Relaxed point defects in Li3TaO4 (P2/c)

Each is one defect in a periodic cell, named by the atoms that it adds and removes. Nearby atoms may have rearranged, and its site needn't be the most stable one. Unless it was free, the lattice is the bulk crystal's, which may come from another functional.

Ta in place of one O atom (Li36O47Ta13, charge +6, atomic moments summing to 0.6 μB), loosely relaxed in r2SCAN:
96
Lattice="6.0066 -5.9832 0.0025 6.0066 5.9832 0.0025 -2.9902 0 12.416" pbc="T T T"
O 8.228 -2.457 0.849
O 5.183 -5.161 0.985
O 2.282 -2.33 0.989
O 5.14 0.804 1.012
Ta 3.919 -3.771 1.103
O 5.157 -2.331 1.097
Li 3.771 -0.764 1.106
Li 6.426 -0.772 1.12
Li 9.824 -0.735 1.115
O 8.315 0.813 1.136
Ta 3.919 2.214 1.132
O 5.09 3.682 1.122
Li 6.449 5.199 1.133
O 2.289 0.852 1.17
Li 6.721 2.21 1.2
Li 6.697 -3.738 1.352
O 3.624 -3.854 3.021
O 3.608 2.161 3.028
Li 5.189 -5.39 3.132
Li 2.192 -2.297 3.1
Li 5.213 -2.04 3.138
O 0.77 -0.695 3.081
O 6.783 -0.736 3.074
Ta 2.208 0.502 3.14
Ta 8.191 0.511 3.106
Li 5.215 0.573 3.131
Li 5.195 3.964 3.127
Li 8.214 -2.268 3.206
O 3.633 -0.71 3.165
O 9.618 -0.723 3.157
O 6.785 2.127 3.2
O 6.77 -3.825 3.267
Li 3.693 -3.77 4.997
Li 0.63 -0.754 5.119
Li 3.949 -0.807 5.114
Li 9.924 -0.73 5.09
O 2.095 0.831 5.108
O 8.109 0.828 5.074
Li 3.689 2.215 5.064
Ta 6.477 2.205 5.123
O 5.275 3.671 5.113
O 5.254 -5.193 5.249
Ta 6.491 -3.781 5.157
O 2.14 -2.34 5.22
O 5.285 -2.339 5.191
Li 6.63 -0.772 5.207
O 5.239 0.802 5.212
O 8.092 -2.399 5.367
Li 5.257 4.162 6.939
Li 8.286 0.738 7.028
Li 4.85 -5.213 7.102
Ta 2.397 -2.294 7.092
Li 4.854 0.547 7.059
Li 2.266 0.68 7.095
O 6.805 2.366 7.137
Li 5.177 -2.187 7.198
O 3.615 -0.849 7.219
Ta 2.441 3.733 7.242
O 3.626 -3.696 7.337
O 6.866 -0.798 7.342
O 3.65 5.163 7.273
O 0.82 -0.833 7.383
O 0.677 2.284 7.388
O 3.634 2.283 7.389
Li 5.303 2.388 8.251
Li 3.378 -3.873 9.234
Li 3.76 -0.668 9.24
Ta 6.691 -0.44 9.224
O 5.291 0.789 9.222
O 2.182 -2.195 9.283
O 5.41 -2.04 9.284
Ta 0.812 -0.876 9.336
O 2.009 3.664 9.253
O 1.933 0.781 9.441
Ta 0.475 2.201 9.449
O 5.269 3.916 9.404
Li 3.625 5.245 9.45
O 8.188 0.659 9.502
Li 3.443 2.036 9.471
Li 7.043 2.209 9.731
O 4.69 -3.941 10.534
O 0.547 -0.781 11.28
O 6.535 -0.819 11.269
Ta 5.097 -2.136 11.416
O 3.685 -0.947 11.361
O 3.805 2.28 11.356
O 0.904 2.415 11.386
Li 8.306 0.442 11.505
Li 2.446 0.767 11.491
O 6.638 2.387 11.521
Ta 5.005 3.703 11.516
Li 2.267 3.762 11.493
O 3.737 5.114 11.467
Li 2.06 -2.036 11.603
Li 5.149 0.809 11.556
Li -0.941 0.554 11.722

Ta in place of one O atom (Li36O47Ta13, charge -2, atomic moments summing to 0.8 μB), loosely relaxed in r2SCAN:
96
Lattice="6.0066 -5.9832 0.0025 6.0066 5.9832 0.0025 -2.9902 0 12.416" pbc="T T T"
O 2.383 -2.307 0.943
O 5.22 -5.141 0.981
Ta 3.991 -3.706 1.024
O 8.398 -2.315 0.986
Li 0.537 -0.72 1.044
Li 3.803 -0.726 1.012
Li 6.468 -0.737 1.036
Li 9.896 -0.747 0.961
O 5.229 0.836 0.995
O 5.219 -2.292 1.105
O 2.385 0.853 1.139
O 8.381 0.863 1.108
Ta 3.973 2.251 1.066
Li 6.813 2.283 1.081
O 5.226 3.679 1.098
Li 6.813 -3.751 1.156
O 3.677 -3.821 2.992
Li 2.267 -2.22 3.044
O 6.852 -0.696 2.98
Ta 8.277 0.521 3.048
O 3.714 2.168 3.019
O 0.84 -0.702 3.064
O 3.683 -0.662 3.148
O 9.726 -0.677 3.134
Ta 2.214 0.609 3.141
Li 5.241 0.609 3.122
Li 5.317 3.979 3.067
O 6.903 -3.855 3.175
Li 8.224 -2.327 3.16
Li 5.446 -2.067 3.158
O 6.889 2.145 3.171
Li 5.311 -5.236 3.254
Li 3.914 -3.256 4.811
O 8.111 0.766 5.016
Li 0.685 -0.785 5.134
O 2.284 0.811 5.092
Li 3.799 2.194 5.142
Ta 6.621 2.234 5.148
O 5.367 3.635 5.058
Li 3.912 4.801 5.07
O 2.219 -2.416 5.235
O 5.419 -2.248 5.163
O 8.305 -2.235 5.212
Li 4.053 -0.686 5.177
O 5.35 0.824 5.217
O 5.311 -5.208 5.259
Li 6.71 -0.764 5.304
Ta 6.77 -3.683 5.473
Li 9.594 0.805 5.944
O 0.889 -0.886 7.108
Li 2.512 0.759 7.1
O 6.864 2.289 7.134
O 3.797 5.276 7.114
Li 5.245 -2.174 7.231
O 3.738 -0.855 7.223
Ta 2.316 3.606 7.223
O 3.697 -3.772 7.299
Ta 2.395 -2.219 7.277
Li 5.103 0.779 7.281
O 3.756 2.298 7.339
O 6.874 -0.738 7.409
Ta -0.505 0.763 7.383
Li 5.175 3.67 7.358
Li 8.175 0.797 7.518
Ta 0.861 -0.555 9.197
O 2.25 -2.248 9.256
Li 3.815 -0.644 9.321
O 5.367 0.69 9.328
Li 3.783 2.006 9.331
O 2.125 3.794 9.258
Li 3.754 5.33 9.288
Li 3.706 -3.844 9.378
Ta 6.774 -0.587 9.365
O 8.203 0.684 9.448
O -0.687 0.869 9.404
Li 6.779 2.254 9.421
O 5.401 3.861 9.402
O 5.339 -2.117 9.482
O 2.312 0.655 9.461
Li 0.884 2.244 9.559
Li 2.235 -2.165 11.289
O 0.653 -0.803 11.323
O 3.888 2.361 11.348
Li 2.305 3.741 11.335
Li 2.563 -5.217 11.402
O 3.84 -3.642 11.408
O 6.702 -0.842 11.352
Li 2.531 0.732 11.403
Li -0.736 0.765 11.427
Ta 5.134 3.82 11.373
O 3.826 5.185 11.442
Ta 5.084 -2.233 11.452
O 3.845 -0.806 11.503
Li 5.199 0.799 11.468
O 0.692 2.346 11.517
O 6.708 2.349 11.487

Ta in place of one Li atom (Li35O48Ta13, charge +4), loosely relaxed in r2SCAN:
96
Lattice="6.0066 -5.9832 0.0025 6.0066 5.9832 0.0025 -2.9902 0 12.416" pbc="T T T"
Li 9.913 -0.711 0.838
Ta 3.966 -3.721 0.925
O 2.379 -2.341 0.93
Li 3.829 -0.794 0.896
O 5.196 -5.172 1.001
Li 6.733 -3.851 0.981
Li 6.456 -0.752 0.976
O 5.236 0.79 1.029
Ta 4.012 2.182 0.956
Li 6.8 2.272 1.016
Li 6.496 5.202 1
O 5.2 -2.326 1.104
O 8.341 -2.303 1.096
O 8.37 0.851 1.149
O 5.18 3.647 1.106
O 2.379 0.877 1.174
O 3.689 -3.834 3.03
O 6.933 -0.762 3.026
O 0.819 -0.695 3.032
O 3.612 2.284 3.032
Li 5.234 -5.406 3.052
Li 2.255 -2.242 3.104
Ta 8.261 -2.188 3.108
Li 5.07 -2.137 3.127
Ta 2.256 0.479 3.105
Ta 8.262 0.842 3.108
Li 5.443 3.852 3.086
O 6.905 -3.7 3.179
O 9.592 -0.764 3.188
O 3.692 -0.696 3.177
Li 5.287 0.572 3.158
O 6.831 2.15 3.18
O 2.132 0.876 5.035
O 5.337 -2.336 5.105
O 8.185 -2.304 5.118
O 8.157 0.849 5.065
O 5.318 3.657 5.106
O 5.283 -5.193 5.183
Li 3.718 -3.713 5.196
Li 4.022 -0.781 5.212
O 5.323 0.811 5.209
Li 3.786 2.132 5.23
Li 4.062 5.233 5.235
Ta 6.507 -3.8 5.256
O 2.133 -2.341 5.279
Li 0.684 -0.793 5.312
Ta 6.554 2.261 5.282
Li 6.613 -0.711 5.376
O 0.86 2.343 7.122
O 3.709 -0.821 7.19
Li 2.348 0.739 7.208
Li 8.359 0.761 7.188
O 6.831 2.318 7.18
O 3.689 5.156 7.175
Li 4.963 -5.26 7.299
O 3.687 -3.667 7.283
Ta 2.461 -2.227 7.268
O 6.854 -0.863 7.35
O 0.845 -0.834 7.342
Li 4.993 0.742 7.269
O 3.667 2.315 7.255
Ta 2.456 3.753 7.31
Li 5.252 -2.232 7.364
Li 5.274 3.752 7.388
O 2.176 -2.144 9.216
O 2.19 3.818 9.205
Li 3.756 -3.965 9.305
Li 3.746 -0.616 9.292
Ta 0.761 -0.526 9.312
Ta 6.768 -0.499 9.314
O -0.668 0.706 9.264
O 5.332 0.693 9.264
Li 3.773 2.018 9.322
Li 0.761 2.245 9.312
Li 6.768 2.299 9.314
Li 3.782 5.367 9.335
O 5.339 -2.165 9.422
O 2.19 0.706 9.361
O 8.204 0.694 9.365
O 5.352 3.839 9.411
Li 2.255 -2.231 11.239
Ta 5.072 -2.231 11.316
O 6.681 -0.863 11.28
O 0.677 -0.834 11.282
Li 2.565 0.723 11.328
O 3.841 2.316 11.344
Li 2.276 3.751 11.263
Li 2.536 -5.241 11.358
O 3.862 -3.668 11.371
Li -0.826 0.738 11.417
Li 5.175 0.761 11.442
O 6.704 2.318 11.446
Ta 5.068 3.756 11.359
O 3.82 5.162 11.437
O 3.84 -0.828 11.452
O 0.662 2.343 11.503

One interstitial Li atom (Li73O96Ta24, charge +1), relaxed in r2SCAN:
193
Lattice="12.0132 0 0.005 -2.9902 0 12.416 6.0066 -11.9665 0.0025" pbc="T T T"
Li 6.762 -10.112 0.804
O 8.347 -8.309 0.937
O 14.384 -8.31 0.936
Li 3.873 -6.725 0.936
Li 9.845 -6.734 0.939
Li 6.662 -6.31 0.89
O 2.345 -2.313 0.929
O 8.359 -2.319 0.933
Li 9.834 -0.765 0.948
Li 3.829 -0.74 0.932
O 17.19 -11.182 0.97
O 11.207 -11.132 0.989
Ta 9.964 -9.713 1.039
Ta 15.952 -9.736 1.026
Li 12.515 -6.721 1.026
O 11.191 -5.16 0.985
O 5.195 -5.118 0.978
Ta 3.938 -3.703 1.045
Ta 9.948 -3.733 1.026
Li 0.504 -0.834 1.033
Li 6.513 -0.739 1.032
O 8.362 -11.141 1.132
O 14.358 -11.121 1.149
Li 12.786 -9.716 1.131
O 5.211 -8.336 1.145
O 11.193 -8.288 1.098
O 2.34 -5.133 1.135
O 8.328 -5.147 1.137
Li 12.775 -3.736 1.128
O 5.184 -2.289 1.1
O 11.193 -2.323 1.095
Li 6.77 -3.653 1.158
Li 6.833 -8.27 2.079
O 9.69 -9.822 3.016
O 15.679 -9.791 3.016
O 6.858 -6.67 3.005
O 12.833 -6.665 3.046
O 3.651 -3.819 3.008
O 9.663 -3.832 3.003
O 0.822 -0.677 3.042
Ta 8.268 -11.43 3.11
Ta 14.268 -11.424 3.122
Li 5.258 -11.331 3.108
Li 11.269 -11.31 3.115
Li 14.21 -8.246 3.1
Li 11.334 -7.982 3.105
Ta 2.243 -5.428 3.099
Li 5.259 -5.372 3.104
Ta 8.285 -5.429 3.129
Li 11.273 -5.331 3.111
Li 2.251 -2.271 3.111
Li 8.267 -2.269 3.117
Li 5.256 -1.99 3.111
Li 11.261 -2.006 3.112
O 6.833 -0.681 3.055
O 6.883 -9.784 3.202
O 12.868 -9.801 3.213
Li 4.841 -8.129 3.242
O 3.661 -6.667 3.175
O 9.726 -6.659 3.194
O 6.871 -3.829 3.21
O 12.861 -3.821 3.208
O 3.688 -0.685 3.167
O 9.694 -0.682 3.168
Li 8.654 -8.253 3.447
O 8.174 -11.122 5.074
O 14.188 -11.125 5.084
Li 3.729 -9.753 5.14
O 5.316 -8.296 5.127
O 11.335 -8.294 5.127
O 8.177 -5.152 5.082
O 2.171 -5.138 5.072
Li 3.739 -3.73 5.076
Li 9.757 -3.723 5.091
O 5.325 -2.31 5.117
O 11.335 -2.307 5.121
O 5.327 -11.136 5.218
O 11.333 -11.139 5.235
Li 9.777 -9.803 5.174
Ta 6.567 -9.71 5.186
Ta 12.577 -9.707 5.187
Li 3.976 -6.686 5.212
Li 10.07 -6.701 5.224
O 5.325 -5.16 5.22
O 11.335 -5.151 5.234
Ta 6.563 -3.726 5.175
Ta 12.578 -3.723 5.182
Li 4.011 -0.762 5.185
Li 10.014 -0.758 5.185
O 8.177 -8.307 5.294
O 14.171 -8.304 5.289
Li 6.665 -6.734 5.281
Li 12.708 -6.725 5.283
O 2.157 -2.318 5.274
O 8.165 -2.327 5.277
Li 0.679 -0.75 5.271
Li 6.685 -0.748 5.276
O 6.865 -9.643 7.141
O 0.858 -3.659 7.141
O 6.861 -3.667 7.14
Li 5.014 -11.226 7.247
Li 8.341 -11.226 7.163
Li 11.029 -11.228 7.249
Li 14.347 -11.224 7.165
O 12.871 -9.645 7.152
O 3.699 -6.81 7.204
O 9.714 -6.813 7.21
Li 2.334 -5.23 7.156
Li 5.017 -5.226 7.244
Li 8.346 -5.234 7.154
Ta 2.456 -2.254 7.242
Ta 8.462 -2.26 7.246
O 3.699 -0.829 7.195
O 9.705 -0.832 7.197
O 3.693 -9.661 7.298
O 9.702 -9.664 7.304
Ta 2.455 -8.238 7.254
Li 5.275 -8.235 7.348
Ta 8.472 -8.235 7.264
O 6.855 -6.829 7.35
Li 11.033 -5.221 7.254
O 3.696 -3.674 7.296
O 9.702 -3.678 7.299
Li 5.277 -2.255 7.339
Li 11.286 -2.251 7.343
O 0.845 -0.838 7.339
O 6.847 -0.845 7.339
Li 11.296 -8.238 7.356
O 12.859 -6.826 7.354
O 2.167 -8.141 9.219
O 8.17 -8.145 9.222
O 2.165 -2.157 9.209
O 8.167 -2.165 9.208
O 5.338 -11.283 9.261
O 11.339 -11.282 9.26
Li 3.75 -9.982 9.313
Li 9.775 -9.974 9.319
Li 6.768 -9.698 9.312
Li 12.774 -9.697 9.316
Li 3.759 -6.619 9.308
Li 9.777 -6.624 9.321
Ta 6.771 -6.52 9.312
Ta 12.775 -6.52 9.318
O 5.339 -5.295 9.262
O 11.344 -5.296 9.267
Li 3.764 -3.97 9.306
Li 9.771 -3.984 9.313
Li 0.759 -3.707 9.303
Li 6.768 -3.707 9.304
Li 9.769 -0.656 9.307
Li 3.761 -0.647 9.309
Ta 0.767 -0.543 9.305
Ta 6.759 -0.547 9.301
O 8.2 -11.277 9.369
O 14.201 -11.289 9.364
O 5.362 -8.145 9.414
O 11.374 -8.14 9.42
O 2.19 -5.29 9.364
O 8.201 -5.298 9.372
O -0.642 -2.161 9.405
O 5.362 -2.159 9.41
O 3.838 -9.673 11.319
O 9.847 -9.654 11.333
Li 2.25 -8.229 11.277
Li 8.256 -8.236 11.286
O 6.678 -6.83 11.282
O 12.699 -6.825 11.289
O 3.832 -3.664 11.322
O 9.84 -3.677 11.327
Li 8.252 -2.265 11.272
Li 2.246 -2.239 11.282
O 0.676 -0.837 11.274
O 6.689 -0.84 11.276
Li 14.456 -11.303 11.355
Li 5.236 -11.237 11.404
Li 8.523 -11.215 11.384
Ta 5.071 -8.232 11.369
Ta 11.083 -8.232 11.383
O 3.833 -6.798 11.424
O 9.837 -6.812 11.436
Li 2.461 -5.169 11.352
Li 5.209 -5.203 11.406
Li 8.524 -5.233 11.387
Ta -0.933 -2.257 11.367
Ta 5.073 -2.248 11.377
O -2.18 -0.835 11.424
O 3.83 -0.822 11.431
Li 11.193 -11.22 11.468
O 6.667 -9.639 11.493
O 12.688 -9.647 11.487
Li 11.202 -5.232 11.484
O 0.667 -3.656 11.485
O 6.667 -3.666 11.482

One Li vacancy (Li71O96Ta24, charge -1), loosely relaxed in r2SCAN:
191
Lattice="12.0132 0 0.005 -2.9902 0 12.416 6.0066 -11.9665 0.0025" pbc="T T T"
O 17.208 -11.136 0.906
O 8.364 -8.296 0.933
O 14.357 -8.294 0.937
Li 3.833 -6.751 0.948
Li 9.842 -6.729 0.941
O 2.366 -2.327 0.929
O 8.351 -2.329 0.934
O 11.204 -11.134 0.977
Li 6.511 -6.752 1.035
Li 12.524 -6.737 1.03
O 5.199 -5.161 0.989
O 11.203 -5.144 0.997
Ta 3.954 -3.732 1.039
Li 3.836 -0.741 0.956
Li 6.519 -0.736 1.043
Li 9.85 -0.73 0.968
O 8.346 -11.119 1.137
O 14.36 -11.142 1.141
Ta 9.96 -9.706 1.052
Li 12.79 -9.718 1.148
Ta 15.979 -9.746 1.075
O 5.192 -8.305 1.108
O 11.198 -8.283 1.085
O 2.343 -5.142 1.139
O 8.346 -5.144 1.14
Li 6.778 -3.737 1.135
Ta 9.958 -3.717 1.056
O 5.196 -2.313 1.093
O 11.193 -2.296 1.103
Li 0.466 -0.698 1.054
Li 6.762 -9.732 1.17
Li 12.785 -3.717 1.153
O 9.702 -9.796 3.004
O 15.593 -9.773 3.005
O 3.663 -3.827 3.006
O 9.655 -3.836 3.011
O 0.906 -0.766 3.04
Ta 8.23 -11.435 3.102
Ta 14.301 -11.436 3.117
Li 11.266 -11.306 3.109
Li 8.281 -8.264 3.124
Li 14.251 -8.265 3.095
Li 5.261 -7.991 3.107
Li 11.266 -8 3.11
O 6.826 -6.67 3.05
O 12.836 -6.673 3.053
Ta 2.256 -5.449 3.107
Ta 8.263 -5.449 3.108
Li 5.259 -5.338 3.107
Li 11.266 -5.339 3.109
Li 2.281 -2.263 3.105
Li 8.237 -2.264 3.109
Li 5.26 -1.968 3.107
Li 11.266 -1.824 3.109
O 6.811 -0.658 3.054
O 6.938 -9.772 3.215
O 12.829 -9.796 3.215
O 3.693 -6.67 3.164
O 9.696 -6.673 3.166
O 6.855 -3.827 3.208
O 12.877 -3.836 3.208
O 9.612 -0.767 3.172
O 3.706 -0.658 3.16
Li 3.755 -9.731 5.044
O 8.172 -11.142 5.078
O 14.186 -11.119 5.081
Ta 6.552 -9.746 5.144
Li 9.742 -9.718 5.071
O 5.327 -8.305 5.107
O 11.334 -8.283 5.134
O 2.173 -5.145 5.074
O 8.176 -5.142 5.075
Li 3.741 -3.737 5.079
Li 9.747 -3.717 5.067
O 5.323 -2.313 5.121
O 11.339 -2.296 5.117
O 11.327 -11.134 5.242
Ta 12.571 -9.706 5.167
Li 4.008 -6.752 5.179
Li 10.008 -6.737 5.189
O 5.319 -5.162 5.225
O 11.329 -5.144 5.222
Ta 6.564 -3.732 5.175
Ta 12.574 -3.717 5.164
Li 0.668 -0.73 5.249
Li 3.999 -0.736 5.171
Li 10.053 -0.698 5.159
O 5.324 -11.137 5.313
O 8.175 -8.294 5.282
O 14.168 -8.297 5.286
Li 6.686 -6.751 5.266
Li 12.69 -6.729 5.277
O 2.167 -2.329 5.279
O 8.153 -2.328 5.285
Li 6.683 -0.742 5.257
Li 8.335 -11.214 7.143
Li 14.349 -11.215 7.147
O 6.875 -9.634 7.135
Li 2.333 -5.24 7.148
O 0.856 -3.661 7.134
O 6.859 -3.668 7.145
Li 11.021 -11.211 7.242
O 12.874 -9.644 7.151
Ta 2.451 -8.246 7.245
Ta 8.457 -8.246 7.235
O 3.698 -6.816 7.196
O 9.703 -6.81 7.203
Li 5.017 -5.245 7.241
Li 8.344 -5.241 7.15
Li 11.023 -5.236 7.24
Ta 2.454 -2.259 7.246
Ta 8.46 -2.255 7.244
O 3.698 -0.833 7.199
O 9.703 -0.831 7.205
Li 5.015 -11.205 7.256
O 3.692 -9.659 7.316
O 9.703 -9.66 7.308
Li 5.287 -8.246 7.33
Li 11.285 -8.236 7.345
O 6.848 -6.82 7.345
O 3.694 -3.68 7.304
O 9.701 -3.674 7.301
Li 5.279 -2.255 7.34
Li 11.289 -2.249 7.341
O 6.848 -0.845 7.347
O 12.857 -6.821 7.352
O 0.848 -0.85 7.352
O 2.161 -8.141 9.216
O 8.165 -8.14 9.217
O 2.164 -2.164 9.218
O 8.167 -2.162 9.215
O 5.337 -11.284 9.261
O 11.34 -11.283 9.26
Li 3.764 -9.964 9.315
Li 9.77 -9.962 9.317
Li 6.77 -9.689 9.31
Li 12.772 -9.689 9.325
Li 3.764 -6.641 9.315
Li 9.771 -6.643 9.317
Ta 6.771 -6.526 9.312
Ta 12.771 -6.526 9.323
O 5.335 -5.3 9.259
O 11.342 -5.295 9.261
Li 3.764 -3.993 9.315
Li 9.77 -3.987 9.317
Li 0.761 -3.714 9.314
Li 6.768 -3.714 9.316
Li 3.764 -0.651 9.315
Li 9.771 -0.654 9.318
Ta 0.763 -0.541 9.314
Ta 6.765 -0.541 9.315
O 8.201 -11.283 9.375
O 14.205 -11.284 9.374
O 5.367 -8.141 9.414
O 11.377 -8.14 9.418
O 2.193 -5.301 9.371
O 8.199 -5.295 9.374
O -0.639 -2.162 9.415
O 5.365 -2.164 9.412
O 3.836 -9.658 11.313
O 9.838 -9.66 11.327
Li 2.241 -8.246 11.3
Li 8.256 -8.236 11.29
O 6.685 -6.821 11.283
O 12.694 -6.82 11.29
O 3.834 -3.68 11.325
O 9.841 -3.673 11.334
Li 2.249 -2.255 11.289
Li 8.253 -2.249 11.294
O 6.68 -0.85 11.278
O 0.68 -0.846 11.283
Li 8.52 -11.211 11.393
Li 14.526 -11.204 11.379
Ta 5.078 -8.245 11.384
Ta 11.085 -8.246 11.4
O 3.831 -6.816 11.434
O 9.839 -6.81 11.432
Li 2.512 -5.244 11.389
Li 8.519 -5.235 11.395
Ta -0.932 -2.255 11.386
Ta 5.075 -2.259 11.383
O -2.174 -0.831 11.425
O 3.83 -0.832 11.431
Li 5.193 -11.214 11.487
Li 11.207 -11.214 11.492
O 6.667 -9.643 11.484
O 12.666 -9.634 11.5
Li 5.196 -5.24 11.482
Li 11.197 -5.241 11.485
O 0.669 -3.668 11.485
O 6.672 -3.661 11.496
